Relaxed structures: Fd-3m Si(100) on R-3c LaAlO3(01-12)

2 cells of Si(100) on 1 of LaAlO3(01-12), with [010] along [01-1-1]; the film is strained by −1.5% and −1.7% in the plane and +1.4% along its normal. The learned potential PET-MAD placed the film on the substrate, for up to three pairs of terminations. DFT then relaxed up to 6 Å on each side of the interface, with the rest of the substrate held and the rest of the film rigid, and the same atoms of each slab alone.

The interface (Al10H4La10O30Si34), relaxed in r2SCAN+rVV10:
88
Lattice="5.3394 0 0 0 5.3496 0 0 0 57.6" pbc="T T F"
O 5.307 0.325 6.969
La 5.307 2.429 7.242
O 1.272 3.896 8.762
O 3.967 3.921 8.752
Al 5.299 5.266 8.762
O 1.316 1.389 9.003
O 3.975 1.41 9.005
Al 2.634 2.71 9.086
La 2.624 0.03 10.702
O 5.309 5.194 10.733
La 5.296 2.684 10.827
O 2.642 2.849 10.855
O 3.899 1.262 12.575
O 1.229 1.413 12.575
Al 5.309 0 12.681
Al 2.639 2.675 12.681
O 4.049 3.937 12.787
O 1.38 4.087 12.787
La 2.644 0 14.571
O 5.314 0.15 14.571
O 2.644 2.524 14.571
La 5.314 2.675 14.571
O 1.239 3.937 16.354
O 3.909 4.087 16.354
Al 5.319 0 16.46
Al 2.649 2.675 16.46
O 1.39 1.262 16.567
O 4.06 1.413 16.567
La 2.654 0 18.35
La 5.324 2.675 18.35
O 2.654 2.825 18.35
O 5.324 5.199 18.35
O 3.919 1.262 20.133
O 1.249 1.413 20.133
Al 2.662 2.681 20.221
Al 5.326 5.344 20.238
O 4.066 3.942 20.32
O 1.4 4.093 20.349
O 2.68 2.561 22.091
La 5.338 2.67 22.077
O 5.306 0.1 22.15
La 2.672 5.338 22.216
Al 2.651 2.653 23.905
O 1.297 3.953 23.937
O 1.299 1.403 24.046
O 3.997 3.981 23.997
Al 0.008 0.032 24.052
O 4.033 1.416 24.079
La 5.279 2.737 25.65
O 0.083 5.253 25.967
Si 2.527 2.041 27.269
Si 0.727 0.255 27.454
Si 4.239 1.177 28.697
Si 1.624 3.76 28.665
Si 0.174 2.57 30.079
Si 2.936 5.132 30.057
Si 1.547 1.163 31.395
Si 4.215 3.848 31.495
Si 2.882 2.504 32.82
Si 0.212 5.179 32.82
Si 4.217 1.167 34.197
Si 1.547 3.842 34.197
Si 0.212 2.504 35.574
Si 2.882 5.179 35.574
Si 1.547 1.167 36.952
Si 4.217 3.842 36.952
Si 2.882 2.504 38.329
Si 0.212 5.179 38.329
Si 4.217 1.167 39.706
Si 1.547 3.842 39.706
Si 0.212 2.504 41.083
Si 2.882 5.179 41.083
Si 1.547 1.167 42.461
Si 4.217 3.842 42.461
Si 2.882 2.504 43.838
Si 0.212 5.179 43.838
Si 4.22 1.171 45.211
Si 1.55 3.846 45.211
Si 0.238 2.489 46.585
Si 2.907 5.164 46.585
Si 1.578 1.153 47.958
Si 4.248 3.828 47.958
Si 0.006 0.053 49.267
Si 2.676 2.728 49.267
H 4.303 1.089 49.47
H 1.633 3.764 49.47
H 3.059 2.353 50.65
H 0.389 5.027 50.65

The strained slab of Fd-3m Si(100) alone (H4Si34), relaxed in r2SCAN+rVV10:
38
Lattice="5.3394 0 0 0 5.3496 0 0 0 38.4" pbc="T T F"
Si 0.612 0.245 7.487
Si 2.179 1.815 8.142
Si 4.27 1.113 8.901
Si 1.483 3.909 8.895
Si 0.132 2.561 10.303
Si 2.933 5.102 10.304
Si 1.543 1.167 11.625
Si 4.214 3.843 11.759
Si 2.878 2.505 13.069
Si 0.208 5.18 13.069
Si 4.213 1.168 14.446
Si 1.543 3.843 14.446
Si 0.208 2.505 15.824
Si 2.878 5.18 15.824
Si 1.543 1.168 17.201
Si 4.213 3.843 17.201
Si 2.878 2.505 18.578
Si 0.208 5.18 18.578
Si 4.213 1.168 19.955
Si 1.543 3.843 19.955
Si 0.208 2.505 21.333
Si 2.878 5.18 21.333
Si 1.543 1.168 22.71
Si 4.213 3.843 22.71
Si 2.878 2.505 24.087
Si 0.208 5.18 24.087
Si 4.216 1.172 25.46
Si 1.546 3.847 25.46
Si 0.233 2.49 26.834
Si 2.903 5.165 26.834
Si 1.574 1.154 28.207
Si 4.243 3.829 28.207
Si 0.002 0.054 29.516
Si 2.672 2.729 29.516
H 4.299 1.09 29.719
H 1.629 3.765 29.719
H 3.054 2.353 30.899
H 0.385 5.028 30.899
